Relaxed structures from a DFT study of these cases:
- trimethylaluminium adsorbed on a full inhibitor layer of (dimethylamino)trimethylsilane (bound by SiMe3(NMe2) + H* → SiC3H9* + C2H7N; 2.7 per nm²) on amorphous Al2O3 with 7.2 OH per nm²
- the reaction O-H* + AlMe3 → O-AlMe2* + CH4 (AlMe3 = trimethylaluminium) at a full inhibitor layer of (dimethylamino)trimethylsilane (bound by SiMe3(NMe2) + H* → SiC3H9* + C2H7N; 2.7 per nm²) on amorphous Al2O3 with 7.2 OH per nm²
- the reaction O-[C3H9Si]* + AlMe3 → O-AlMe2* + [C3H9Si]Me (AlMe3 = trimethylaluminium) at a full inhibitor layer of (dimethylamino)trimethylsilane (bound by SiMe3(NMe2) + H* → SiC3H9* + C2H7N; 2.7 per nm²) on amorphous Al2O3 with 7.2 OH per nm²
- the reaction AlMe3 → AlMe2* + Me* (AlMe3 = trimethylaluminium) at a full inhibitor layer of (dimethylamino)trimethylsilane (bound by SiMe3(NMe2) + H* → SiC3H9* + C2H7N; 2.7 per nm²) on amorphous Al2O3 with 7.2 OH per nm²
- trimethylaluminium adsorbed on a full inhibitor layer of (dimethylamino)trimethylsilane (bound by SiMe3(NMe2) + H* → SiC3H9* + C2H7N; 2.7 per nm²), less one molecule per cell, on amorphous Al2O3 with 7.2 OH per nm²
- the reaction O-H* + AlMe3 → O-AlMe2* + CH4 (AlMe3 = trimethylaluminium) at a full inhibitor layer of (dimethylamino)trimethylsilane (bound by SiMe3(NMe2) + H* → SiC3H9* + C2H7N; 2.7 per nm²), less one molecule per cell, on amorphous Al2O3 with 7.2 OH per nm²
- the reaction AlMe3 → AlMe2* + Me* (AlMe3 = trimethylaluminium) at a full inhibitor layer of (dimethylamino)trimethylsilane (bound by SiMe3(NMe2) + H* → SiC3H9* + C2H7N; 2.7 per nm²), less one molecule per cell, on amorphous Al2O3 with 7.2 OH per nm²
- the reaction O-[C3H9Si]* + AlMe3 → O-AlMe2* + [C3H9Si]Me (AlMe3 = trimethylaluminium) at a full inhibitor layer of (dimethylamino)trimethylsilane (bound by SiMe3(NMe2) + H* → SiC3H9* + C2H7N; 2.7 per nm²), less one molecule per cell, on amorphous Al2O3 with 7.2 OH per nm²

They can include metastable forms and reference structures, such as a clean host or a free molecule. Learned potentials proposed many of the starting structures, and made any amorphous part.

A slab (Al37C9H39O61Si2), relaxed in r2SCAN+rVV10 with the first 52 atoms held:
148
Lattice="10.3634 0 0 -0.0736 10.699 0 0 0 30" pbc="T T F"
H 0.559 4.656 6
H 9.607 0.713 6.199
H 5.632 10.403 6.731
O 0.467 5.129 6.829
O 9.748 10.666 6.761
H 9.216 6.821 7.071
O 5.081 10.394 7.52
H 5.85 3.325 7.611
H 1.074 0.032 7.696
O 8.667 6.339 7.703
O 9.895 2.857 7.856
O 7.309 9.059 7.923
O 7.394 1.112 8.008
O 5.21 2.731 8.013
O 2.407 3.369 8.13
Al 9.449 4.684 8.081
Al 1.776 5.05 8.104
O 2.843 6.349 8.106
Al 8.641 10.293 8.097
O 1.708 0.529 8.281
Al 1.059 2.227 8.485
Al 5.694 1.061 8.626
O 7.882 4.029 8.639
O 9.609 8.793 8.656
Al 8.473 2.212 8.85
Al 5.698 9.097 8.78
Al 8.071 7.672 8.858
O 3.776 9.044 9.201
Al 3.864 3.176 9.336
O 0.419 4.942 9.326
O 9.387 0.712 9.424
Al 3.141 7.388 9.432
O 4.031 1.361 9.509
O 6.329 7.542 9.528
Al 2.936 10.63 9.5
O 5.972 10.427 9.972
Al 6.879 4.149 10.114
O 0.801 2.328 10.245
O 5.134 4.168 10.174
Al 10.305 8.272 10.16
O 1.593 7.613 10.329
O 9.011 7.104 10.36
O 7.605 2.534 10.503
O 2.728 4.054 10.619
Al 0.226 0.58 10.739
O 4.096 6.629 10.674
Al 0.954 4.024 10.781
O 1.936 10.629 10.955
O 7.274 5.504 11.122
Al 5.875 6.843 11.183
O 9.971 9.604 11.252
Al 4.009 4.947 11.604
Al 5.876 10.118 11.632
Al 8.888 5.936 11.678
O 10.012 4.526 11.923
Al 8.008 1.818 12.084
Al 2.026 7.158 12.115
O 9.731 1.304 12.234
O 6.385 8.471 12.21
O 4.389 10.577 12.479
O 6.862 0.565 12.58
O 2.515 5.576 12.582
O 5.294 5.938 12.597
O 0.276 7.398 12.664
Al 2.577 10.373 12.655
O 4.47 3.586 12.86
Al 10.132 9.095 12.883
O 2.765 8.519 13.025
O 7.614 3.102 13.198
O 2.301 1.449 13.325
O 8.622 5.942 13.494
O 0.916 10.202 13.505
Al 0.437 1.164 13.694
Al 9.678 4.402 13.747
Al 6.001 3.349 13.8
Al 3.478 2.584 13.9
Al 7.106 8.546 13.882
Al 5.414 0.263 14.003
O 8.865 8.646 13.999
O 0.26 2.907 14.269
Al 5.151 6.142 14.283
Al 10.019 7.022 14.436
O 5.08 1.914 14.547
H 1.164 3.259 14.544
O 0.555 5.466 14.518
O 6.525 7.157 14.769
O 4.047 9.908 14.849
O 6.707 10.061 14.798
O 6.065 4.728 14.935
O 3.569 6.574 14.872
Al 2.941 8.32 14.872
O 9.539 0.897 15.033
Al 7.657 5.649 15.07
O 1.058 8.019 15.145
O 2.564 3.561 15.151
Al 2.198 5.407 15.174
O 8.678 4.148 15.317
H 1.787 0.199 15.63
Al 8.12 10.658 15.718
Al 9.297 2.569 15.788
H 4.083 9.932 15.823
O 8.901 6.737 15.931
H 0.936 8.362 16.04
H 8.599 7.588 16.296
O 7.832 1.62 16.48
C 1.982 0.732 16.558
O 3.132 8.595 16.638
Al 2.075 2.675 16.769
H 7.049 1.924 16.942
H 2.905 0.307 16.961
O 8.336 9.459 16.952
O 0.187 2.945 17.108
C 1.956 5.722 17.123
H 3.099 7.822 17.201
H 5.61 7.809 17.171
H 1.2 0.401 17.254
H 1.337 6.614 17.262
H 4.387 2.835 17.6
H 1.427 4.952 17.677
H 2.897 5.879 17.663
H 6.856 6.678 17.749
H 7.554 3.751 17.982
C 6.318 7.602 17.976
H 5.605 10.683 18.002
C 3.442 3.012 18.137
H 8.655 5.124 18.085
Si 7.456 9.054 18.291
H 9.261 0.75 18.634
H 3.52 3.991 18.607
C 8.382 4.174 18.553
Si 9.935 3.146 18.688
C 6.337 10.477 18.792
H 3.398 2.251 18.923
H 5.737 7.414 18.885
H 6.943 0.702 19.023
H 9.264 7.726 19.286
C 9.709 1.426 19.362
H 0.325 1.016 19.629
H 8.007 4.392 19.558
C 8.654 8.565 19.636
H 0.753 5.12 19.688
H 5.759 10.201 19.679
C 0.677 4.051 19.883
H 9.331 9.373 19.913
H 1.682 3.639 19.954
H 9.092 1.419 20.264
H 8.128 8.236 20.536
H 0.199 3.923 20.861

A slab (Al36C6H30O61Si2), relaxed in r2SCAN+rVV10 with the first 52 atoms held:
135
Lattice="10.3634 0 0 -0.0736 10.699 0 0 0 27.5" pbc="T T F"
H 0.559 4.656 6
H 9.607 0.713 6.199
H 5.632 10.403 6.731
O 0.467 5.129 6.829
O 9.748 10.666 6.761
H 9.216 6.821 7.071
O 5.081 10.394 7.52
H 5.85 3.325 7.611
H 1.074 0.032 7.696
O 8.667 6.339 7.703
O 9.895 2.857 7.856
O 7.309 9.059 7.923
O 7.394 1.112 8.008
O 5.21 2.731 8.013
O 2.407 3.369 8.13
Al 9.449 4.684 8.081
Al 1.776 5.05 8.104
O 2.843 6.349 8.106
Al 8.641 10.293 8.097
O 1.708 0.529 8.281
Al 1.059 2.227 8.485
Al 5.694 1.061 8.626
O 7.882 4.029 8.639
O 9.609 8.793 8.656
Al 8.473 2.212 8.85
Al 5.698 9.097 8.78
Al 8.071 7.672 8.858
O 3.776 9.044 9.201
Al 3.864 3.176 9.336
O 0.419 4.942 9.326
O 9.387 0.712 9.424
Al 3.141 7.388 9.432
O 4.031 1.361 9.509
O 6.329 7.542 9.528
Al 2.936 10.63 9.5
O 5.972 10.427 9.972
Al 6.879 4.149 10.114
O 0.801 2.328 10.245
O 5.134 4.168 10.174
Al 10.305 8.272 10.16
O 1.593 7.613 10.329
O 9.011 7.104 10.36
O 7.605 2.534 10.503
O 2.728 4.054 10.619
Al 0.226 0.58 10.739
O 4.096 6.629 10.674
Al 0.954 4.024 10.781
O 1.936 10.629 10.955
O 7.274 5.504 11.122
Al 5.875 6.843 11.183
O 9.971 9.604 11.252
Al 4.009 4.947 11.604
Al 5.879 10.121 11.64
Al 8.894 5.924 11.705
O 10.07 4.547 11.962
Al 8.004 1.816 12.092
Al 1.99 7.282 12.08
O 9.727 1.319 12.199
O 6.366 8.451 12.192
O 4.378 10.541 12.493
O 6.871 0.555 12.58
O 2.476 5.657 12.562
O 5.235 5.975 12.621
O 0.279 7.435 12.673
Al 2.543 10.398 12.692
O 4.497 3.598 12.797
Al 10.093 9.139 12.904
O 2.742 8.532 13.073
O 7.607 3.118 13.18
O 2.289 1.447 13.285
O 8.625 5.922 13.513
O 0.884 10.24 13.532
Al 0.363 1.224 13.715
Al 3.503 2.549 13.78
Al 6.01 3.339 13.805
Al 9.701 4.338 13.839
Al 7.064 8.512 13.872
Al 5.341 0.234 14.036
O 8.815 8.612 13.962
Al 2.259 5.406 14.293
Al 5.14 6.154 14.325
O 0.221 2.879 14.394
O 5.051 1.913 14.489
O 0.557 5.521 14.547
Al 9.954 7.045 14.453
H 1.616 3.344 14.803
O 2.578 3.723 14.767
O 6.501 7.147 14.805
O 6.594 9.985 14.783
O 9.386 0.834 14.917
O 6.032 4.721 14.93
O 3.496 6.559 14.881
Al 2.847 8.353 14.948
O 3.838 10.03 14.893
Al 7.65 5.62 15.096
O 0.984 8.048 15.19
O 8.645 4.148 15.36
Al 8.01 10.65 15.681
Al 9.217 2.494 15.785
O 8.856 6.752 15.94
H 3.801 10.185 15.853
H 2.213 1.408 16.098
H 0.811 8.38 16.081
O 7.585 1.594 16.297
H 8.53 7.604 16.289
O 3.059 8.611 16.692
O 8.398 9.442 16.846
H 1.253 4.918 16.955
H 7.071 1.821 17.072
C 2.435 1.549 17.161
H 3.448 1.956 17.236
O 10.072 2.438 17.279
H 2.913 7.893 17.308
H 2.436 0.552 17.612
C 1.633 4.473 17.879
H 2.715 4.626 17.925
Si 1.148 2.66 17.984
H 0.225 7.818 18.329
H 0.711 9.523 18.352
Si 8.598 9.27 18.47
H 7.782 6.93 18.608
H 1.18 5.028 18.705
H 6.444 8.082 18.734
C 0.015 8.796 18.778
H 8.778 1.007 18.918
C 7.477 7.888 19.037
H 7.152 0.364 19.24
C 8.224 0.162 19.336
C 1.06 2.174 19.786
H 0.237 8.711 19.845
H 0.829 1.113 19.902
H 7.491 7.778 20.125
H 2.013 2.363 20.289
H 0.289 2.744 20.311
H 8.446 0.11 20.405

A slab (Al37C9H39O61Si2), relaxed in r2SCAN+rVV10 with the first 52 atoms held:
148
Lattice="10.3634 0 0 -0.0736 10.699 0 0 0 30" pbc="T T F"
H 0.559 4.656 6
H 9.607 0.713 6.199
H 5.632 10.403 6.731
O 0.467 5.129 6.829
O 9.748 10.666 6.761
H 9.216 6.821 7.071
O 5.081 10.394 7.52
H 5.85 3.325 7.611
H 1.074 0.032 7.696
O 8.667 6.339 7.703
O 9.895 2.857 7.856
O 7.309 9.059 7.923
O 7.394 1.112 8.008
O 5.21 2.731 8.013
O 2.407 3.369 8.13
Al 9.449 4.684 8.081
Al 1.776 5.05 8.104
O 2.843 6.349 8.106
Al 8.641 10.293 8.097
O 1.708 0.529 8.281
Al 1.059 2.227 8.485
Al 5.694 1.061 8.626
O 7.882 4.029 8.639
O 9.609 8.793 8.656
Al 8.473 2.212 8.85
Al 5.698 9.097 8.78
Al 8.071 7.672 8.858
O 3.776 9.044 9.201
Al 3.864 3.176 9.336
O 0.419 4.942 9.326
O 9.387 0.712 9.424
Al 3.141 7.388 9.432
O 4.031 1.361 9.509
O 6.329 7.542 9.528
Al 2.936 10.63 9.5
O 5.972 10.427 9.972
Al 6.879 4.149 10.114
O 0.801 2.328 10.245
O 5.134 4.168 10.174
Al 10.305 8.272 10.16
O 1.593 7.613 10.329
O 9.011 7.104 10.36
O 7.605 2.534 10.503
O 2.728 4.054 10.619
Al 0.226 0.58 10.739
O 4.096 6.629 10.674
Al 0.954 4.024 10.781
O 1.936 10.629 10.955
O 7.274 5.504 11.122
Al 5.875 6.843 11.183
O 9.971 9.604 11.252
Al 4.009 4.947 11.604
Al 5.89 10.136 11.645
Al 8.894 5.932 11.706
O 10.055 4.548 11.949
Al 8.024 1.831 12.098
Al 1.989 7.265 12.079
O 9.732 1.305 12.2
O 6.367 8.452 12.178
O 4.381 10.535 12.5
O 6.871 0.591 12.572
O 2.471 5.637 12.568
O 5.234 5.975 12.62
O 0.268 7.423 12.66
Al 2.549 10.384 12.688
O 4.51 3.602 12.811
Al 10.092 9.133 12.899
O 2.753 8.512 13.067
O 2.289 1.443 13.293
O 7.682 3.124 13.25
O 8.602 5.911 13.521
O 0.901 10.221 13.507
Al 0.38 1.2 13.709
Al 3.505 2.545 13.779
Al 6.034 3.318 13.823
Al 9.663 4.328 13.821
Al 7.052 8.488 13.854
O 8.803 8.608 13.943
Al 5.318 0.219 14.055
Al 2.24 5.387 14.304
Al 5.128 6.129 14.324
O 0.135 2.852 14.351
Al 9.952 7.04 14.44
O 5.048 1.905 14.483
O 0.537 5.506 14.521
O 6.576 9.956 14.747
O 2.578 3.701 14.803
O 6.475 7.142 14.807
O 9.454 0.733 14.943
H 1.65 3.326 14.918
O 6.054 4.71 14.928
O 3.487 6.531 14.875
Al 2.844 8.33 14.942
O 3.814 10.033 14.903
Al 7.627 5.667 15.13
O 0.978 8.052 15.163
O 8.715 4.243 15.486
Al 8.004 10.601 15.644
Al 9.215 2.396 15.727
O 8.852 6.801 15.924
H 3.79 10.146 15.87
O 7.534 1.583 16.1
H 0.803 8.389 16.053
H 8.569 7.654 16.323
O 3.073 8.571 16.679
H 6.931 1.867 16.795
O 8.341 9.427 16.854
H 4.223 2.522 17.106
O 9.943 2.73 17.228
H 1.742 4.957 17.252
H 0.853 6.491 17.26
H 2.943 7.847 17.294
Al 9.588 4.425 17.387
H 5.052 0.998 17.472
C 0.874 5.481 17.672
H 7.026 5.019 17.764
H 1.374 1.346 17.944
C 4.68 1.935 17.906
H 2.18 10.489 18.037
H 5.531 2.506 18.294
H 6.535 7.428 18.349
H 5.666 8.958 18.274
C 7.925 4.859 18.38
Si 8.104 9.347 18.495
C 1.965 0.69 18.591
H 1.073 5.588 18.745
H 8.876 1.02 18.824
H 9.634 7.416 18.777
C 6.495 8.438 18.764
H 7.122 0.839 19.006
H 7.675 4.004 19.021
H 7.999 5.728 19.038
H 0.118 8.947 19.021
C 8.087 0.368 19.212
C 9.546 8.413 19.211
Si 3.456 1.564 19.294
H 1.303 0.378 19.405
H 2.489 3.843 19.355
H 6.25 8.345 19.825
C 2.952 3.179 20.087
H 4.554 10.227 20.112
H 8.187 0.325 20.301
H 9.447 8.292 20.293
H 3.809 3.7 20.522
C 4.315 0.478 20.553
H 2.224 3.011 20.885
H 5.205 0.962 20.963
H 3.649 0.249 21.389

A slab (Al37C5H27O61Si), relaxed in r2SCAN+rVV10 with the first 52 atoms held:
131
Lattice="10.3634 0 0 -0.0736 10.699 0 0 0 30" pbc="T T F"
H 0.559 4.656 6
H 9.607 0.713 6.199
H 5.632 10.403 6.731
O 0.467 5.129 6.829
O 9.748 10.666 6.761
H 9.216 6.821 7.071
O 5.081 10.394 7.52
H 5.85 3.325 7.611
H 1.074 0.032 7.696
O 8.667 6.339 7.703
O 9.895 2.857 7.856
O 7.309 9.059 7.923
O 7.394 1.112 8.008
O 5.21 2.731 8.013
O 2.407 3.369 8.13
Al 9.449 4.684 8.081
Al 1.776 5.05 8.104
O 2.843 6.349 8.106
Al 8.641 10.293 8.097
O 1.708 0.529 8.281
Al 1.059 2.227 8.485
Al 5.694 1.061 8.626
O 7.882 4.029 8.639
O 9.609 8.793 8.656
Al 8.473 2.212 8.85
Al 5.698 9.097 8.78
Al 8.071 7.672 8.858
O 3.776 9.044 9.201
Al 3.864 3.176 9.336
O 0.419 4.942 9.326
O 9.387 0.712 9.424
Al 3.141 7.388 9.432
O 4.031 1.361 9.509
O 6.329 7.542 9.528
Al 2.936 10.63 9.5
O 5.972 10.427 9.972
Al 6.879 4.149 10.114
O 0.801 2.328 10.245
O 5.134 4.168 10.174
Al 10.305 8.272 10.16
O 1.593 7.613 10.329
O 9.011 7.104 10.36
O 7.605 2.534 10.503
O 2.728 4.054 10.619
Al 0.226 0.58 10.739
O 4.096 6.629 10.674
Al 0.954 4.024 10.781
O 1.936 10.629 10.955
O 7.274 5.504 11.122
Al 5.875 6.843 11.183
O 9.971 9.604 11.252
Al 4.009 4.947 11.604
Al 5.887 10.136 11.645
Al 8.894 5.931 11.707
O 10.056 4.547 11.95
Al 8.022 1.831 12.099
Al 1.99 7.266 12.079
O 9.731 1.306 12.197
O 6.368 8.454 12.178
O 4.38 10.539 12.501
O 6.866 0.593 12.572
O 2.473 5.639 12.569
O 5.235 5.975 12.619
O 0.269 7.422 12.659
Al 2.549 10.384 12.684
O 4.513 3.6 12.813
Al 10.094 9.132 12.899
O 2.752 8.514 13.065
O 2.291 1.441 13.296
O 7.679 3.117 13.257
O 8.604 5.91 13.521
O 0.902 10.221 13.506
Al 0.382 1.2 13.705
Al 3.506 2.545 13.783
Al 6.034 3.316 13.831
Al 9.669 4.33 13.823
Al 7.056 8.491 13.854
O 8.807 8.607 13.945
Al 5.324 0.22 14.056
Al 2.244 5.391 14.306
Al 5.133 6.131 14.324
O 0.139 2.85 14.352
Al 9.955 7.041 14.44
O 5.046 1.905 14.495
O 0.54 5.506 14.521
O 6.588 9.961 14.747
O 2.581 3.705 14.802
O 6.48 7.145 14.807
O 9.447 0.733 14.93
H 1.655 3.33 14.921
O 6.057 4.714 14.928
O 3.492 6.535 14.877
Al 2.847 8.331 14.94
O 3.84 10.014 14.907
Al 7.632 5.667 15.132
O 0.982 8.047 15.16
O 8.72 4.242 15.484
Al 9.22 2.393 15.722
Al 8.01 10.599 15.651
O 8.858 6.802 15.924
H 3.828 10.096 15.879
O 7.535 1.578 16.132
H 0.826 8.354 16.064
H 8.575 7.65 16.33
O 3.049 8.586 16.68
O 8.334 9.434 16.873
H 7.123 1.833 16.962
O 9.914 2.716 17.238
H 1.743 4.943 17.249
H 0.862 6.481 17.314
H 2.94 7.868 17.304
Al 9.585 4.418 17.385
C 0.877 5.455 17.686
H 7.056 5.179 17.754
H 5.662 8.939 18.263
C 7.926 4.893 18.365
H 6.551 7.437 18.512
Si 8.082 9.398 18.513
H 8.78 1.109 18.766
H 1.079 5.515 18.763
H 9.677 7.531 18.835
C 6.486 8.482 18.82
H 7.59 4.024 18.942
H 7.029 0.871 18.987
H 8.062 5.705 19.085
H 0.095 9.092 19.112
C 8.018 0.44 19.179
C 9.539 8.523 19.271
H 6.216 8.494 19.879
H 8.138 0.431 20.266
H 9.411 8.393 20.348
